Relaxed structures: amorphous Sn58Si25In11Ga6 oxide

A learned potential made each cell by melting and quenching, and DFT then relaxed it at 0 K.

A cell of the glass, with its volume free (Ga2In4O67Si9Sn20), relaxed in r2SCAN+rVV10:
102
Lattice="10.9233 0 0 0 10.9233 0 0 0 10.9233" pbc="T T T"
Sn 5.643 6.504 0.04
O 3.937 2.583 0.093
In 8.213 4.223 0.177
O 5.167 8.429 0.246
O 9.341 8.372 0.348
O 7.723 0.617 0.385
O 9.435 2.517 0.458
Si 5.281 3.256 0.699
O 4.916 4.838 1.041
Si 8.869 1.241 1.312
Sn 10.284 6.903 1.296
O 10.299 0.334 1.441
Si 0.554 10.04 1.351
Ga 3.167 5.757 1.541
O 0.962 2.767 1.561
O 6.861 6.934 1.563
O 1.246 6.145 1.671
O 5.348 2.491 2.144
O 7.279 4.204 2.052
O 1.806 10.838 2.104
O 9.763 5.098 2.168
O 0.07 8.815 2.285
O 4.427 10.176 2.378
In 5.579 8.4 2.546
O 2.727 4.295 2.667
O 7.578 9.798 2.698
O 8.481 1.695 2.79
O 4.043 6.831 2.806
Sn 0.669 4.598 2.93
O 9.104 7.385 3.006
Sn 0.795 1.467 3.123
Sn 7.825 5.847 3.098
Si 3.193 10.74 3.18
Ga 3.946 3.033 3.307
O 2.926 1.494 3.508
Sn 6.971 2.841 3.636
Sn 9.455 9.298 3.63
Si 6.889 10.578 4.002
O 10.786 0.041 4.094
O 6.153 1.061 4.077
O 0.268 3.026 4.146
O 6.374 6.674 4.176
O 5.268 3.904 4.289
O 8.147 4.345 4.476
O 2.737 10.048 4.524
O 0.093 5.52 4.633
Sn 4.595 5.888 4.627
O 5.883 9.403 4.561
O 8.286 10.557 4.888
O 10.493 8.511 5.141
O 3.055 4.847 5.318
O 2.304 7.534 5.43
In 9.728 4.015 5.733
In 1.03 10.126 5.667
O 7.404 2.336 6.043
Sn 1.49 5.831 6.036
O 4.652 7.359 6.06
O 7.783 7.644 6.438
Sn 6.033 8.813 6.502
O 9.932 2.086 6.577
Sn 8.425 0.667 6.687
Si 3.146 8.039 6.769
O 0.664 4.206 7.02
Sn 9.708 8.302 6.968
O 9.924 10.314 6.982
O 6.825 10.477 7.147
O 1.62 0.641 7.179
O 10.835 6.641 7.165
O 6.006 4.905 7.255
O 1.725 8.956 7.278
O 4.166 9.299 7.358
O 8.736 4.874 7.65
Sn 0.618 2.253 7.743
Sn 6.58 3.068 7.689
O 4.782 2.318 7.754
O 2.893 6.647 7.797
Sn 7.221 6.305 7.975
O 5.937 7.864 8.54
O 7.759 1.529 8.655
Sn 10.424 5.43 8.75
O 8.78 7.417 8.78
O 10.595 8.884 8.891
Sn 1.328 10.107 8.926
O 2.027 2.668 9.236
O 10.492 3.463 9.202
Sn 3.826 1.722 9.296
O 0.126 0.857 9.4
Si 2.529 6.819 9.404
Sn 4.617 9.311 9.439
O 8.18 9.918 9.446
O 3.154 10.83 9.542
O 2.779 8.402 9.604
O 5.696 0.108 9.696
O 1.103 6.177 9.696
Si 9.204 8.707 9.729
Si 7.311 0.341 9.753
O 6.955 5.581 9.859
O 6.483 3.076 10.544
O 3.545 6.165 10.533
Sn 0.434 2.404 10.629
O 9.659 5.641 10.621
O 1.007 9.639 10.862

A cell of the glass, with its volume free (Ga2In4O65Si8Sn20), relaxed in r2SCAN+rVV10:
99
Lattice="10.7616 0 0 0 10.7616 0 0 0 10.7616" pbc="T T T"
Sn 2.625 2.073 0.153
O 2.571 8.463 0.198
O 1.125 3.676 0.26
O 9.121 9.116 0.643
O 2.966 5.782 0.786
O 0.267 5.981 0.802
Sn 7.645 4.68 0.852
O 8.117 6.642 0.867
Si 3.508 7.358 0.863
O 7.309 0.527 1.03
Si 7.674 9.698 0.987
Si 9.615 2.14 1.366
O 5.667 4.753 1.475
O 8.213 2.934 1.641
Sn 9.804 7.511 1.603
O 5.388 2.015 1.738
O 9.843 0.626 1.819
O 3.03 3.259 1.771
Ga 1.714 4.64 1.769
O 10.607 3.092 2.306
O 3.875 7.566 2.426
O 0.538 8.511 2.384
O 2.009 0.507 2.553
O 7.231 9.408 2.57
Ga 6.283 0.673 2.662
O 4.761 10.28 2.707
Sn 4.792 3.553 2.83
Sn 0.302 10.376 3.01
O 8.52 5.121 3.137
O 6.353 6.693 3.307
Sn 5.542 8.521 3.382
O 1.203 4.971 3.539
O 8.932 7.641 3.524
Si 7.858 6.47 3.836
Sn 10.113 4.117 3.972
O 3.684 4.849 3.959
Sn 3.177 10.624 4.012
O 3.693 2.154 4.066
In 3.114 6.827 4.321
O 9.673 0.237 4.369
O 6.572 0.814 4.45
O 5.968 3.493 4.56
O 3.867 8.761 4.595
O 1.386 9.972 4.807
Sn 2.434 3.562 4.934
O 0.607 2.749 5.016
In 8.198 9.679 4.97
O 8.779 3.076 5.139
O 6.426 8.741 5.212
O 1.475 7.373 5.417
O 7.749 6.118 5.467
Sn 5.132 1.838 5.564
O 10.272 5.51 5.627
O 4.007 0.238 5.808
Sn 9.919 1.53 5.918
Sn 7.232 4.147 6.025
O 4.149 6.855 6.17
O 9.616 8.564 6.152
Si 0.862 6.155 6.285
O 1.943 4.94 6.432
O 8.362 0.324 6.627
O 3.531 2.99 6.574
In 4.745 9.056 6.617
Sn 0.822 9.168 6.711
O 0.485 0.446 6.936
O 6.563 2.231 6.957
Sn 9.043 6.752 7.036
O 5.722 4.865 7.056
Si 4.885 6.171 7.402
Si 7.102 0.725 7.554
O 8.41 4.647 7.596
O 0.303 7.008 7.559
O 2.827 9.191 7.706
O 5.901 10.471 7.658
O 9.876 2.336 7.845
O 5.627 7.492 8.062
Sn 2.612 3.914 8.193
O 3.813 5.593 8.563
O 8.45 7.608 8.66
O 1.854 2.172 8.865
O 0.978 4.948 8.894
O 0.557 9.688 8.867
Sn 0.187 0.975 8.985
O 7.614 1.14 9.028
Sn 8.489 3.138 9.037
Sn 2.509 9.857 9.609
Sn 6.827 7.481 9.741
O 3.898 3.368 9.856
O 6.607 5.526 9.861
O 3.964 0.584 10.243
O 6.867 3.246 10.192
O 9.37 4.593 10.194
Si 0.228 4.861 10.31
In 5.936 1.379 10.447
O 9.775 2.021 10.433
Sn 4.717 5.105 10.432
O 6.592 9.194 10.642
O 1.377 0.497 10.679
O 4.866 7.154 10.752

A cell of the glass, with its volume free (Ga2In4O67Si9Sn20), relaxed in r2SCAN+rVV10:
102
Lattice="11.2086 0 0 0 11.2086 0 0 0 11.2086" pbc="T T T"
O 11.066 1.835 0.025
Sn 6.378 8.624 0.144
O 4.765 4.312 0.242
Sn 0.435 3.671 0.304
O 3.096 6.724 0.595
O 7.117 6.748 0.618
O 10.873 10.477 0.845
Sn 9.036 6.332 1.071
O 10.577 7.667 1.112
O 5.814 10.419 1.112
Si 10.77 0.819 1.253
O 4.054 1.537 1.338
In 5.154 6.059 1.354
Sn 3.452 3.43 1.55
O 9.977 4.502 1.494
In 1.29 6.995 1.593
O 5.115 8.089 1.626
O 9.467 1.369 2.039
O 7.282 3.361 2.211
O 1.466 3.558 2.186
O 0.875 1.008 2.301
O 3.531 5.189 2.615
O 3.487 10.514 2.575
Sn 9.132 3.173 2.82
O 8.741 6.985 2.937
O 1.497 8.619 3.006
Sn 5.154 9.471 3.021
Ga 4.282 1.064 3.143
O 4.601 2.923 3.273
O 5.95 5.849 3.324
Sn 1.529 10.576 3.261
O 1.394 6.227 3.614
Sn 6.279 3.903 3.823
O 5.621 0.03 3.942
Sn 1.049 2.466 3.99
Si 2.62 5.216 3.954
O 6.73 8.542 4.027
O 2.624 1.13 4.073
O 10.942 10.827 4.143
O 10.472 3.104 4.241
Si 8.223 7.852 4.164
O 4.182 8.226 4.329
O 8.316 4.505 4.372
O 2.39 3.819 4.7
Sn 2.209 7.972 4.815
O 9.337 8.828 4.769
O 8.403 0.046 5.012
O 6.855 2.451 5.145
Sn 5.526 6.799 5.07
Si 9.763 10.371 5.138
O 3.346 6.069 5.214
O 2.213 10.009 5.226
O 7.751 6.775 5.396
Sn 6.628 0.506 5.644
O 5.546 4.701 5.627
Si 8.661 5.388 5.693
O 10.146 5.95 5.91
O 1.082 1.772 5.991
Sn 2.657 0.602 6.082
O 4.496 1.416 6.24
O 1.087 7.482 6.333
O 10.301 10.45 6.662
O 1.103 4.807 6.799
Si 0.252 6.188 6.836
Sn 6.604 3.462 6.946
In 3.299 4.654 6.874
O 5.2 7.241 6.934
O 5.661 10.349 6.862
O 8.168 4.631 7.04
O 6.794 1.534 7.561
O 10.11 1.765 7.762
In 0.546 2.939 7.761
O 3.023 0.084 7.965
Si 10.192 0.181 7.999
Sn 5.007 0.73 8.139
O 2.659 3.001 8.085
O 5.122 4.016 8.12
Sn 5.467 8.744 8.16
O 11.101 6.441 8.402
O 3.25 8.648 8.441
O 7.423 8.61 8.498
O 8.825 10.914 8.768
O 3.138 5.549 8.938
O 0.344 11.064 8.859
Sn 1.976 10.086 9.209
Si 8.546 9.413 9.333
O 11.009 4.006 9.501
O 9.986 8.699 9.454
O 5.36 10.452 9.514
Sn 3.831 3.693 9.652
Si 10.765 5.621 9.743
O 4.69 1.785 9.837
Sn 3.061 7.258 9.917
O 5.136 7.763 10
O 9.318 5.956 10.341
O 1.362 8.461 10.331
O 8.059 9.475 10.916
O 2.705 10.759 10.886
O 2.382 3.311 11.002
O 0.666 5.695 11.035
Ga 10.815 8.98 11.025
Sn 4.496 0.199 11.171

A cell of the glass, with its volume free (Ga2In4O65Si8Sn20), relaxed in r2SCAN+rVV10:
99
Lattice="10.8711 0 0 0 10.8711 0 0 0 10.8711" pbc="T T T"
Si 6.332 1.463 0.317
Sn 1.744 1.327 0.371
O 8.432 6.215 0.472
Sn 6.689 7.358 0.623
O 2.915 2.92 0.707
O 6.195 3.07 0.723
O 7.755 8.991 0.662
O 2.398 7.812 0.897
O 3.821 10.059 0.889
Sn 9.669 9.419 1.018
O 3.544 5.375 1.119
O 0.049 2.043 1.209
O 1.264 10.407 1.247
Sn 8.039 4.307 1.427
Si 2.439 9.333 1.519
O 5.934 0.658 1.683
Si 2.927 4.061 1.928
O 6.54 5.599 2.031
O 5.237 7.896 1.985
Ga 3.562 7 2.213
O 9.251 0.043 2.316
O 8.493 2.536 2.26
O 9.835 5.134 2.266
O 10.625 8.262 2.302
O 1.492 4.469 2.5
Sn 4.985 9.836 2.818
O 4.026 3.569 2.949
O 3.022 8.991 2.987
Sn 7.47 0.859 3.114
Sn 10.229 1.652 3.104
Ga 9.738 6.966 3.14
Si 0.127 4.651 3.326
O 7.988 7.319 3.322
Si 6.967 6.102 3.587
O 6.746 10.033 3.667
O 3.936 0.436 3.841
O 3.046 6.35 3.825
O 0.971 0.92 3.985
O 6.361 2.343 3.967
O 7.793 4.766 4.037
O 10.703 3.316 4.14
Sn 4.384 2.352 4.428
O 10.812 5.928 4.389
O 8.842 1.306 4.613
O 5.808 6.315 4.627
O 4.89 8.934 4.856
O 2.521 2.866 5.198
Sn 4.125 7.17 5.209
Si 1.441 1.647 5.332
Sn 7.052 3.559 5.415
O 5.042 3.791 5.825
Sn 3.959 10.335 5.843
O 4.983 1.166 6.006
O 2.306 0.509 6.205
O 8.865 6.816 6.181
O 2.705 8.678 6.329
O 8.84 3.872 6.373
Sn 10.282 5.398 6.437
O 0.389 1.876 6.598
In 9.123 1.198 6.658
In 3.142 4.307 6.911
O 1.247 5.008 6.853
O 4.028 6.261 6.925
O 7.122 2.182 6.981
O 6.385 7.839 7.264
O 9.001 10.144 7.289
Si 7.797 7.025 7.375
Si 1.781 8.642 7.679
O 7.047 5.54 7.763
O 0.461 7.697 7.767
Sn 5.282 1.708 7.92
O 4.543 10.522 7.858
O 1.011 10.087 8.033
Sn 1.719 1.173 8.105
O 3.33 2.501 8.051
Sn 8.015 3.795 8.429
O 9.637 5.116 8.397
O 9.16 2.144 8.511
Sn 5.272 6.665 8.516
O 8.604 7.6 8.715
Sn 9.997 9.231 8.653
O 5.975 3.357 8.904
O 2.814 8.342 8.956
O 3.692 5.365 9.167
O 0.72 2.014 9.625
O 2.7 0.38 9.744
Sn 4.254 9.92 9.749
O 5.341 8.259 9.923
O 5.357 0.911 9.954
Sn 9.862 6.291 9.987
In 2.219 6.579 10.071
O 6.065 5.891 10.244
O 10.032 10.646 10.263
Sn 9.616 1.8 10.409
O 10.524 8.193 10.351
O 8.774 3.727 10.499
In 4.82 4.202 10.53
O 0.663 5.455 10.522
O 7.815 1.091 10.784

A cell of the glass, with its volume free (Ga3In3O67Si9Sn20), relaxed in r2SCAN+rVV10:
102
Lattice="10.8474 0 0 0 10.8474 0 0 0 10.8474" pbc="T T T"
Sn 7.718 6.877 0.365
O 5.857 10.599 0.389
Si 7.742 3.421 0.574
Sn 1.297 4.385 0.62
O 2.937 3.188 0.695
O 7.022 4.923 0.668
O 1.335 8.165 1.046
O -0.001 10.584 1.061
O 6.443 2.611 1.224
Sn 5.004 4.467 1.167
O 3.16 5.476 1.264
Sn 10.127 1.653 1.638
O 3.444 0.823 1.701
O 8.898 3.234 1.698
Sn 3.714 7.315 1.816
Si 0.686 9.385 1.936
O 0.243 5.386 2.106
O 5.525 6.366 2.087
O 8.481 6.396 2.102
O 4.412 9.146 2.221
Ga 6.14 10.106 2.222
O 0.85 2.888 2.446
O 7.621 0.504 2.579
Sn 2.912 2.574 2.595
O 10.25 8.679 2.618
O 7.192 8.676 2.685
O 4.765 3.356 2.881
Ga 10.112 6.87 2.869
O 1.655 9.748 3.13
Sn 6.473 2.071 3.339
Sn 3.463 10.462 3.443
O 5.338 0.354 3.543
O 10.097 0.76 3.525
Sn 6.989 6.775 3.558
In 8.772 9.825 3.594
O 3.093 7.036 3.681
O 2.471 4.281 3.945
Sn 0.419 4.356 3.904
O 2.705 1.361 4.148
O 7.061 4.801 4.058
O 8.841 7.497 4.329
O 0.496 6.516 4.391
O 8.281 2.573 4.573
O 9.541 4.89 4.854
Si 8.069 4.127 5.133
O 5.799 2.448 5.224
O 0.45 2.815 5.249
O 6.06 7.362 5.187
O 3.264 9.566 5.217
Sn 2.278 7.75 5.27
Si 3.152 4.636 5.388
O 4.588 5.278 5.515
Sn 9.765 1.381 5.56
O 8.878 10.327 5.606
Ga 1.966 1.691 5.806
Sn 9.914 6.844 5.888
O 3.263 3.144 6.1
O 2.06 5.487 6.247
O 0.698 0.444 6.256
Si 5.19 6.596 6.319
O 0.636 8.33 6.26
Si 4.752 2.315 6.384
O 3.943 0.932 6.613
O 6.196 9.879 6.571
O 7.889 4.281 6.692
O 3.889 7.603 6.654
O 8.394 7.461 7.008
Sn 4.302 9.769 7.016
Sn 7.981 9.389 7.158
O 9.007 1.491 7.436
O 10.586 5.913 7.511
O 5.265 3.078 7.739
O 5.825 6.206 7.72
Sn 0.762 9.872 7.715
O 0.49 2.996 7.965
O 2.647 9.831 7.998
Sn 1.272 4.758 8.052
O 9.757 9.191 8.243
In 7.053 4.751 8.479
O 3.035 4.282 8.72
Si 4.248 3.303 9.05
Sn 9.919 2.178 9.117
O 4.903 9.923 9.101
O 0.121 0.347 9.176
In 10.137 7.067 9.19
O 7.573 9.909 9.202
O 1.043 8.264 9.276
O 3.856 1.802 9.451
O 8.355 6.075 9.534
O 8.163 3.312 9.807
O 0.761 5.497 9.903
O 5.251 4.136 10.014
Si 6.196 9.533 9.994
Sn 9.555 10.106 10.168
Si 2.138 8.524 10.451
O 2.317 10.118 10.64
Sn 3.919 0.319 10.654
O 3.508 7.725 10.659
O 6.279 8.07 10.652
O 8.946 1.046 10.783
O 0.12 2.776 10.837
O 9.307 8.238 10.845

A cell of the glass, with its volume free (Ga2In4O67Si9Sn20), relaxed in r2SCAN+rVV10:
102
Lattice="11.0419 0 0 0 11.0419 0 0 0 11.0419" pbc="T T T"
Sn 3.538 9.055 0.116
O 9.216 0.181 0.259
Si 1.46 0.348 0.327
O 0.979 4.935 0.33
O 3.025 7.156 0.493
Sn 5.23 4.473 0.807
O 7.146 8.648 1.006
O 10.182 3.266 1.237
O 1.954 9.745 1.244
O 5.049 2.479 1.528
O 7.161 4.656 1.533
Sn 8.539 9.95 1.547
O 9.924 8.546 1.58
O 0.779 0.651 1.898
O 3.984 5.11 2.121
O 4.642 8.306 2.067
Sn 0.365 4.748 2.168
O 1.225 6.565 2.497
Sn 3.246 6.905 2.541
Ga 6.387 7.997 2.551
O 8.952 0.441 2.779
Sn 10.368 1.91 2.76
O 9.774 5.785 2.811
Si 4.987 1.724 3.024
O 3.528 0.918 3.064
Sn 10.749 7.762 3.12
Sn 1.941 10.46 3.159
O 6.304 0.891 3.315
O 0.903 3.155 3.258
Sn 7.97 4.932 3.387
O 7.417 9.32 3.445
O 8.651 3.019 3.51
O 6.808 6.515 3.478
O 2.582 8.636 3.727
O 0.106 9.649 3.857
O 4.753 2.981 4.063
Sn 8.02 1.174 4.436
O 3.231 6.247 4.499
In 2.549 2.301 4.595
O 9.172 7.846 4.684
O 10.128 1.363 4.831
O 1.603 0.463 4.863
Si 7.973 8.969 4.932
O 0.438 7.063 4.968
O 7.185 4.465 5.327
O 8.715 10.316 5.467
O 2.157 3.974 5.585
O 9.512 5.41 5.562
Sn 2.41 7.891 5.607
Sn 10.854 10.686 5.631
Si 10.069 6.917 5.747
Si 3.066 5.246 5.831
Sn 5.605 3.057 5.941
O 6.882 8.284 5.856
O 6.974 1.651 5.965
O 4.245 8.379 6.094
O 4.119 1.588 6.174
O 4.571 4.816 6.352
Si 8.368 4.661 6.471
O 1.202 9.218 6.483
O 2.361 6.321 6.849
Si 5.617 8.526 6.883
O 9.021 3.32 7.039
O 9.875 7.509 7.194
O 5.742 10.033 7.401
Si 3.632 1.281 7.695
O 7.98 5.628 7.746
O 10.615 10.619 7.716
O 6.261 3.49 7.829
O 2.47 0.225 7.861
O 3.167 2.775 8.111
O 5.851 7.446 8.11
In 5.55 5.418 8.251
Sn 1.335 9.757 8.441
O 7.869 0.801 8.457
Sn 8.082 2.753 8.677
O 4.844 1.054 8.797
Sn 9.609 6.451 8.875
O 1.35 4.203 9.106
O 3.563 5.377 9.064
Sn 6.38 10.654 9.129
Si 2.934 3.887 9.202
O 9.924 2.003 9.373
O 0.177 7.415 9.416
O 2.594 8.581 9.377
O 8.04 9.429 9.374
Sn 9.516 11.009 9.395
O 9.573 4.559 9.743
In 1.877 6.459 9.936
In 6.742 7.82 10.148
O 5.193 9.199 10.127
O 0.577 10.579 10.174
O 7.164 3.309 10.343
Sn 0.058 3.291 10.391
O 5.972 5.724 10.428
O 8.424 6.677 10.448
O 3.908 3.383 10.51
Sn 4.659 1.511 10.797
O 1.425 1.913 10.844
O 6.29 0.484 10.948
Ga 7.96 4.895 10.87
O 3.176 0.187 11.001
